Relaxed structures: CuSn with Pb on 5 of 10 Sn sites

The cell and atoms relaxed within their starting symmetry. The learned potential PET-MAD chose the sites of any additives.

The crystal (Cu10Pb5Sn5), relaxed in r2SCAN:
20
Lattice="6.608 0.0057 -0.029 0.0063 7.331 -0.0083 -0.1014 -3.6751 8.1224" pbc="T T T"
Cu 3.261 3.702 0.014
Cu 0.018 7.278 -0.003
Sn 4.299 6.113 0.743
Sn 0.976 4.884 0.781
Cu 1.99 -0.088 1.581
Cu 5.267 3.788 1.623
Pb 6.246 1.245 2.406
Pb 2.946 2.428 2.441
Cu 3.929 -0.133 3.193
Cu 0.626 3.783 3.22
Sn 1.612 -1.206 4.043
Sn 4.914 4.869 4.064
Cu 5.92 -0.093 4.81
Cu 2.587 3.786 4.883
Pb 3.581 1.215 5.634
Pb 0.274 2.43 5.655
Cu 1.261 -0.066 6.492
Cu 4.505 3.688 6.5
Sn 2.205 -2.45 7.343
Pb 5.511 -1.221 7.315
